Relaxed structures from a DFT study of Ni(CO)4 adsorbed on Al/Ni-terminated NiAl(110) precovered with 22.4 Ni per nm²

They can include metastable forms and reference structures, such as a clean host or a free molecule. Learned potentials proposed many of the starting structures, and made any amorphous part.

A slab (Al32C4Ni54O4), relaxed in rev-vdW-DF2 with the first 32 atoms held:
94
Lattice="9.9787 0 0 -3.3262 9.408 0 0 0 27.5" pbc="T T F"
Ni 0 0 6
Al 2.495 0 6
Ni 4.989 0 6
Al 7.484 0 6
Al -0.832 2.352 6
Ni 1.663 2.352 6
Al 4.158 2.352 6
Ni 6.652 2.352 6
Ni -1.663 4.704 6
Al 0.832 4.704 6
Ni 3.326 4.704 6
Al 5.821 4.704 6
Al -2.495 7.056 6
Ni 0 7.056 6
Al 2.495 7.056 6
Ni 4.989 7.056 6
Al 0.832 1.176 8.037
Ni 3.326 1.176 8.037
Al 5.821 1.176 8.037
Ni 8.316 1.176 8.037
Ni 0 3.528 8.037
Al 2.495 3.528 8.037
Ni 4.989 3.528 8.037
Al 7.484 3.528 8.037
Al -0.832 5.88 8.037
Ni 1.663 5.88 8.037
Al 4.158 5.88 8.037
Ni 6.653 5.88 8.037
Ni -1.663 8.232 8.037
Al 0.832 8.232 8.037
Ni 3.326 8.232 8.037
Al 5.821 8.232 8.037
Al 7.487 0.014 10.048
Ni 9.969 0.009 10.008
Al 4.162 2.378 10.004
Ni 6.665 2.351 9.998
Al 5.792 4.699 9.999
Al -2.478 7.074 10
Al -0.835 9.378 10.022
Al -0.822 2.361 10.064
Ni 1.687 2.397 10.073
Al 0.854 4.72 10.107
Ni -1.617 4.757 10.072
Al 2.465 7.009 10.129
Ni 4.936 7.022 10.074
Ni 1.628 9.34 10.088
Ni 3.324 4.704 10.2
Ni 0.001 7.036 10.241
Ni 6.64 5.895 11.825
Ni 3.307 1.225 11.856
Al 7.476 3.553 11.948
Al 0.848 1.157 11.99
Al 5.788 1.185 11.971
Ni 0.059 3.529 12.032
Ni 4.977 3.556 11.971
Ni -1.703 8.208 11.986
Al 5.799 8.228 11.995
Ni 3.336 8.253 11.973
Ni 8.323 1.215 12.136
Ni 1.656 5.78 12.175
Al 0.752 8.302 12.438
Al -0.861 5.84 12.571
Al 2.508 3.447 12.726
Al 4.249 5.916 12.658
Ni 6.475 2.455 13.846
Ni 6.603 4.742 13.893
Ni -3.171 9.241 13.887
Ni 2.309 0.669 13.979
Ni 4.335 1.635 13.969
Ni 8.542 3.422 14.028
Ni 6.803 6.983 13.951
Ni 2.355 7.398 13.981
Ni 6.229 0.188 14.079
Ni 4.686 8.08 14.1
Ni 0.495 2.121 14.154
Ni 4.54 3.853 14.322
Ni -1.012 7.774 14.251
Ni 0.599 4.462 14.376
Ni 2.736 5.301 14.534
Ni 8.305 1.097 14.557
Ni -1.446 5.612 14.915
Ni 0.852 8.928 14.941
Ni 5.058 6.037 15.235
Ni 2.51 2.916 15.266
Ni 0.678 6.603 15.467
C 0.637 3.095 15.853
C 3.601 4.404 15.979
O -0.077 2.709 16.742
Ni 1.704 4.768 16.733
O 4.478 4.883 16.738
C 1.066 6.532 17.235
O 1.001 7.192 18.2
C 1.979 4.16 18.404
O 2.169 3.785 19.467

A slab (Al32C4Ni54O4, net moment 1.5 μB), relaxed in rev-vdW-DF2 with the first 32 atoms held:
94
Lattice="9.9787 0 0 -3.3262 9.408 0 0 0 27.5" pbc="T T F"
Ni 0 0 6
Al 2.495 0 6
Ni 4.989 0 6
Al 7.484 0 6
Al -0.832 2.352 6
Ni 1.663 2.352 6
Al 4.158 2.352 6
Ni 6.652 2.352 6
Ni -1.663 4.704 6
Al 0.832 4.704 6
Ni 3.326 4.704 6
Al 5.821 4.704 6
Al -2.495 7.056 6
Ni 0 7.056 6
Al 2.495 7.056 6
Ni 4.989 7.056 6
Al 0.832 1.176 8.037
Ni 3.326 1.176 8.037
Al 5.821 1.176 8.037
Ni 8.316 1.176 8.037
Ni 0 3.528 8.037
Al 2.495 3.528 8.037
Ni 4.989 3.528 8.037
Al 7.484 3.528 8.037
Al -0.832 5.88 8.037
Ni 1.663 5.88 8.037
Al 4.158 5.88 8.037
Ni 6.653 5.88 8.037
Ni -1.663 8.232 8.037
Al 0.832 8.232 8.037
Ni 3.326 8.232 8.037
Al 5.821 8.232 8.037
Ni 0.003 0.011 10.001
Al 7.498 0.015 10.05
Al 4.161 2.391 10.019
Ni 6.656 2.352 9.99
Al 5.776 4.681 10.019
Al -2.457 7.076 10.007
Al -0.832 9.372 10.005
Al 9.14 2.343 10.059
Ni 1.679 2.387 10.06
Ni -1.616 4.748 10.081
Al 0.86 4.721 10.116
Al 2.484 7.01 10.119
Ni 4.956 7.022 10.066
Ni 1.64 9.339 10.083
Ni 0.017 7.05 10.229
Ni 3.32 4.697 10.26
Ni 3.296 1.189 11.83
Ni 6.646 5.887 11.818
Al 5.804 1.187 11.945
Al 0.848 1.179 11.989
Ni 0.012 3.506 11.999
Al 7.462 3.546 11.957
Ni -1.65 8.242 12.007
Ni 3.365 8.245 11.971
Al 5.844 8.225 11.964
Ni 4.939 3.543 12.085
Ni 8.318 1.185 12.211
Ni 1.729 5.79 12.18
Al -0.872 5.861 12.423
Al 0.848 8.286 12.446
Al 4.239 5.883 12.57
Al 2.518 3.422 12.727
Ni 6.491 2.452 13.845
Ni 4.356 1.621 13.871
Ni 6.5 4.751 13.901
Ni 6.722 6.984 13.932
Ni -3.141 9.279 13.876
Ni 6.255 0.196 14.038
Ni 2.307 0.749 13.993
Ni 0.451 2.117 14.127
Ni 8.515 3.431 14.052
Ni 2.75 7.321 14.088
Ni 4.799 8.28 14.078
Ni 0.588 4.378 14.221
Ni 0.626 6.62 14.258
Ni -1.222 7.92 14.353
Ni 4.597 3.759 14.609
Ni 8.322 1.16 14.667
Ni 2.65 5.171 14.682
Ni -1.462 5.633 14.75
Ni 0.872 8.871 14.798
Ni 4.809 6.159 15.1
Ni 2.471 2.851 15.248
C 1.348 4.303 15.943
C 4.208 2.768 16.227
O 4.684 1.852 16.822
Ni 3.925 4.606 16.784
C 4.839 6.287 16.941
O 0.928 4.503 17.039
O 5.271 7.002 17.758
C 3.59 4.321 18.514
O 3.388 4.143 19.626

A slab (Al32C4Ni54O4), relaxed in rev-vdW-DF2 with the first 32 atoms held:
94
Lattice="9.9787 0 0 -3.3262 9.408 0 0 0 27.5" pbc="T T F"
Ni 0 0 6
Al 2.495 0 6
Ni 4.989 0 6
Al 7.484 0 6
Al -0.832 2.352 6
Ni 1.663 2.352 6
Al 4.158 2.352 6
Ni 6.652 2.352 6
Ni -1.663 4.704 6
Al 0.832 4.704 6
Ni 3.326 4.704 6
Al 5.821 4.704 6
Al -2.495 7.056 6
Ni 0 7.056 6
Al 2.495 7.056 6
Ni 4.989 7.056 6
Al 0.832 1.176 8.037
Ni 3.326 1.176 8.037
Al 5.821 1.176 8.037
Ni 8.316 1.176 8.037
Ni 0 3.528 8.037
Al 2.495 3.528 8.037
Ni 4.989 3.528 8.037
Al 7.484 3.528 8.037
Al -0.832 5.88 8.037
Ni 1.663 5.88 8.037
Al 4.158 5.88 8.037
Ni 6.653 5.88 8.037
Ni -1.663 8.232 8.037
Al 0.832 8.232 8.037
Ni 3.326 8.232 8.037
Al 5.821 8.232 8.037
Ni 0.01 0.02 10.028
Al 7.501 0.011 10.043
Ni 6.652 2.346 9.987
Al 4.152 2.38 10.011
Al 5.786 4.687 10.004
Al -2.463 7.08 10.009
Al -0.838 9.384 10.014
Al 9.145 2.339 10.056
Ni 1.675 2.405 10.11
Ni -1.628 4.749 10.057
Al 0.846 4.742 10.11
Al 2.46 7.024 10.119
Ni 4.941 7.013 10.087
Ni 1.634 9.351 10.066
Ni 3.318 4.711 10.212
Ni 0.005 7.057 10.257
Ni 6.67 5.869 11.821
Ni 3.317 1.168 11.852
Al 5.798 1.171 11.945
Al 7.479 3.529 11.939
Ni 0.004 3.516 11.973
Ni 4.997 3.518 12
Ni -1.643 8.244 12.013
Al 5.856 8.217 11.976
Ni 3.356 8.254 11.963
Al 0.836 1.205 12.077
Ni 8.308 1.175 12.172
Ni 1.557 5.91 12.196
Al 2.508 3.491 12.402
Al 4.219 5.897 12.423
Al -0.901 5.835 12.598
Al 0.828 8.304 12.646
Ni 6.505 2.419 13.843
Ni 4.385 1.556 13.946
Ni 6.638 4.71 13.91
Ni 6.825 6.939 13.927
Ni -3.101 9.206 13.909
Ni 6.234 0.15 14.036
Ni 2.357 0.586 13.964
Ni 8.562 3.37 14.013
Ni 2.703 7.304 14.055
Ni 4.807 8.239 14.07
Ni 0.659 4.323 14.18
Ni 2.769 5.092 14.239
Ni -1.042 7.72 14.276
Ni 0.435 1.995 14.439
Ni 4.615 3.779 14.361
Ni 8.305 1.083 14.62
Ni 2.566 2.814 14.826
Ni 4.818 6.062 14.781
Ni 0.804 6.481 14.971
Ni -1.466 5.493 15.106
Ni 0.922 8.918 15.097
C 0.977 3.256 15.754
C 0.7 7.198 16.647
O 0.718 3.514 16.907
C 7.96 5.401 16.873
Ni -0.104 5.588 17.113
O 0.907 8.301 17.091
O 6.992 5.367 17.528
C 0.046 5.647 18.887
O 0.125 5.742 20.026

A slab (Al32C4Ni54O4, net moment 4.2 μB), relaxed in rev-vdW-DF2 with the first 32 atoms held:
94
Lattice="9.9787 0 0 -3.3262 9.408 0 0 0 27.5" pbc="T T F"
Ni 0 0 6
Al 2.495 0 6
Ni 4.989 0 6
Al 7.484 0 6
Al -0.832 2.352 6
Ni 1.663 2.352 6
Al 4.158 2.352 6
Ni 6.652 2.352 6
Ni -1.663 4.704 6
Al 0.832 4.704 6
Ni 3.326 4.704 6
Al 5.821 4.704 6
Al -2.495 7.056 6
Ni 0 7.056 6
Al 2.495 7.056 6
Ni 4.989 7.056 6
Al 0.832 1.176 8.037
Ni 3.326 1.176 8.037
Al 5.821 1.176 8.037
Ni 8.316 1.176 8.037
Ni 0 3.528 8.037
Al 2.495 3.528 8.037
Ni 4.989 3.528 8.037
Al 7.484 3.528 8.037
Al -0.832 5.88 8.037
Ni 1.663 5.88 8.037
Al 4.158 5.88 8.037
Ni 6.653 5.88 8.037
Ni -1.663 8.232 8.037
Al 0.832 8.232 8.037
Ni 3.326 8.232 8.037
Al 5.821 8.232 8.037
Ni 9.974 0.005 10.004
Al 4.175 2.375 10.005
Ni 6.676 2.368 10.002
Al 5.793 4.7 10.008
Al -2.484 7.067 10.01
Al -0.835 9.357 10.004
Al 7.499 0.019 10.054
Al -0.82 2.355 10.07
Ni 1.703 2.408 10.083
Ni -1.627 4.747 10.07
Al 0.845 4.728 10.09
Al 2.451 7.017 10.139
Ni 4.92 7.014 10.096
Ni 1.647 9.343 10.078
Ni 3.311 4.699 10.226
Ni -0.01 7.031 10.253
Ni 3.367 1.127 11.817
Ni 6.633 5.894 11.853
Al 0.867 1.156 11.957
Al 5.841 1.181 11.971
Ni 5.027 3.513 11.98
Ni 0.044 3.561 12.015
Al 7.507 3.557 11.979
Ni -1.688 8.206 12.005
Al 5.813 8.222 11.998
Ni 3.351 8.274 11.99
Ni 8.356 1.203 12.199
Ni 1.508 5.841 12.18
Al 4.115 5.847 12.409
Al 2.537 3.365 12.478
Al 0.791 8.238 12.528
Al -0.958 5.85 12.675
Ni 2.341 0.647 13.905
Ni 4.406 1.571 13.925
Ni 6.561 2.49 13.873
Ni 6.514 4.761 13.936
Ni -3.145 9.315 13.879
Ni 0.532 2.243 14.034
Ni 6.671 6.999 13.983
Ni 2.627 7.239 14.022
Ni 6.263 0.198 14.081
Ni 8.656 3.67 14.059
Ni 4.756 8.303 14.122
Ni 4.452 3.804 14.275
Ni 2.414 4.917 14.289
Ni -1.201 7.783 14.303
Ni 8.394 1.261 14.642
Ni 4.595 6.057 14.711
Ni 0.603 6.341 14.79
Ni 0.876 8.821 14.875
Ni 2.557 2.691 15.06
Ni -1.745 5.633 15.299
Ni 0.549 4.023 15.544
C 0.747 7.235 16.409
O 1.208 8.238 16.886
C 7.811 5.815 17.062
Ni -0.175 5.71 17.152
C 0.449 3.81 17.337
O 6.942 5.914 17.835
O 0.595 3.061 18.223
C 0.02 6.135 18.869
O 0.141 6.414 19.972

A slab (Al32C4Ni54O4, net moment 2.8 μB), relaxed in rev-vdW-DF2 with the first 32 atoms held:
94
Lattice="9.9787 0 0 -3.3262 9.408 0 0 0 27.5" pbc="T T F"
Ni 0 0 6
Al 2.495 0 6
Ni 4.989 0 6
Al 7.484 0 6
Al -0.832 2.352 6
Ni 1.663 2.352 6
Al 4.158 2.352 6
Ni 6.652 2.352 6
Ni -1.663 4.704 6
Al 0.832 4.704 6
Ni 3.326 4.704 6
Al 5.821 4.704 6
Al -2.495 7.056 6
Ni 0 7.056 6
Al 2.495 7.056 6
Ni 4.989 7.056 6
Al 0.832 1.176 8.037
Ni 3.326 1.176 8.037
Al 5.821 1.176 8.037
Ni 8.316 1.176 8.037
Ni 0 3.528 8.037
Al 2.495 3.528 8.037
Ni 4.989 3.528 8.037
Al 7.484 3.528 8.037
Al -0.832 5.88 8.037
Ni 1.663 5.88 8.037
Al 4.158 5.88 8.037
Ni 6.653 5.88 8.037
Ni -1.663 8.232 8.037
Al 0.832 8.232 8.037
Ni 3.326 8.232 8.037
Al 5.821 8.232 8.037
Ni -0.003 0.009 9.986
Al 4.146 2.375 10.041
Ni 6.63 2.375 10.032
Al 5.799 4.714 10.024
Al -2.442 7.074 9.992
Al -0.834 9.344 9.986
Al 7.487 0.039 10.057
Al 9.122 2.343 10.073
Ni 1.661 2.358 10.064
Ni -1.616 4.733 10.089
Al 0.854 4.703 10.125
Ni 3.321 4.704 10.138
Al 2.492 7.025 10.123
Ni 4.975 7.06 10.056
Ni 1.652 9.355 10.084
Ni 0.039 7.016 10.265
Ni 3.317 1.039 11.845
Ni 6.756 5.904 11.846
Al 0.82 1.137 11.995
Al 5.751 1.239 12.013
Ni -0.02 3.475 12.037
Ni 4.95 3.63 12.042
Al 7.44 3.556 12.022
Ni -1.631 8.209 11.998
Ni 3.355 8.297 11.995
Al 5.879 8.259 11.966
Ni 8.275 1.192 12.225
Ni 1.743 5.781 12.192
Al 2.425 3.3 12.286
Al 4.335 6.057 12.3
Al -0.792 5.831 12.494
Al 0.898 8.189 12.457
Ni 3.425 4.634 13.833
Ni 4.264 2.005 13.866
Ni -3.133 9.299 13.895
Ni 6.203 0.177 14.043
Ni 2.322 0.817 13.983
Ni 6.507 2.454 13.973
Ni 6.324 4.72 13.971
Ni 6.695 6.976 13.961
Ni 4.786 8.292 14.049
Ni 8.554 3.521 14.089
Ni 2.801 7.116 14.142
Ni 0.463 2.148 14.242
Ni 0.897 4.42 14.266
Ni -1.228 7.955 14.344
Ni 0.613 6.647 14.389
Ni 8.313 1.169 14.663
Ni 0.827 9.002 14.71
Ni -1.518 5.675 14.77
Ni 4.779 6.123 15.101
Ni 2.521 2.926 15.321
Ni 4.811 3.65 15.499
C 0.665 3.228 15.814
Ni 2.491 5.478 15.934
C 3.519 7.122 16.073
C 3.681 3.045 16.828
O 0.1 3.213 16.86
O 3.558 7.97 16.906
C 1.541 5.711 17.43
O 3.648 2.786 17.969
O 0.934 5.939 18.374

A slab (Al32Ni53, net moment 6.5 μB), relaxed in rev-vdW-DF2 with the first 32 atoms held:
85
Lattice="9.9787 0 0 -3.3262 9.408 0 0 0 27.5" pbc="T T F"
Ni 0 0 6
Al 2.495 0 6
Ni 4.989 0 6
Al 7.484 0 6
Al -0.832 2.352 6
Ni 1.663 2.352 6
Al 4.158 2.352 6
Ni 6.652 2.352 6
Ni -1.663 4.704 6
Al 0.832 4.704 6
Ni 3.326 4.704 6
Al 5.821 4.704 6
Al -2.495 7.056 6
Ni 0 7.056 6
Al 2.495 7.056 6
Ni 4.989 7.056 6
Al 0.832 1.176 8.037
Ni 3.326 1.176 8.037
Al 5.821 1.176 8.037
Ni 8.316 1.176 8.037
Ni 0 3.528 8.037
Al 2.495 3.528 8.037
Ni 4.989 3.528 8.037
Al 7.484 3.528 8.037
Al -0.832 5.88 8.037
Ni 1.663 5.88 8.037
Al 4.158 5.88 8.037
Ni 6.653 5.88 8.037
Ni -1.663 8.232 8.037
Al 0.832 8.232 8.037
Ni 3.326 8.232 8.037
Al 5.821 8.232 8.037
Al 4.159 2.384 10.01
Ni 6.655 2.35 10.004
Al 5.791 4.693 10.01
Al -2.468 7.064 10.01
Ni -3.325 9.407 10.005
Al -0.831 9.381 10.01
Al 7.493 0.012 10.056
Al 9.139 2.34 10.056
Ni 1.686 2.408 10.083
Ni -1.625 4.742 10.077
Al 0.849 4.733 10.108
Al 2.474 7.03 10.108
Ni 4.945 7.017 10.083
Ni 1.64 9.359 10.077
Ni 3.32 4.708 10.23
Ni 0.009 7.05 10.248
Ni 3.325 1.183 11.849
Ni 6.645 5.879 11.849
Al 0.848 1.166 11.982
Al 5.795 1.186 11.978
Ni -0.013 3.51 11.989
Ni 4.984 3.533 12.005
Al 7.466 3.549 11.978
Ni -1.671 8.237 11.992
Al 5.836 8.22 11.982
Ni 3.34 8.251 11.989
Ni 1.653 5.887 12.14
Ni 8.307 1.182 12.18
Al 2.494 3.481 12.494
Al -0.881 5.879 12.496
Al 4.204 5.898 12.497
Al 0.815 8.279 12.496
Ni 6.473 2.478 13.883
Ni -3.132 9.27 13.893
Ni 2.318 0.663 13.96
Ni 4.351 1.623 13.972
Ni 6.573 4.764 13.972
Ni 6.8 7.001 13.96
Ni 6.251 0.217 14.08
Ni 0.448 2.161 14.077
Ni 8.531 3.442 14.08
Ni 0.576 4.519 14.117
Ni 2.581 7.359 14.116
Ni 4.764 8.264 14.077
Ni -1.024 7.781 14.266
Ni 4.528 3.854 14.35
Ni 2.685 5.159 14.391
Ni 8.335 1.161 14.634
Ni 2.471 2.871 14.85
Ni -1.406 5.606 14.88
Ni 4.772 6.12 14.855
Ni 0.898 8.866 14.881
Ni 0.74 6.533 15.267
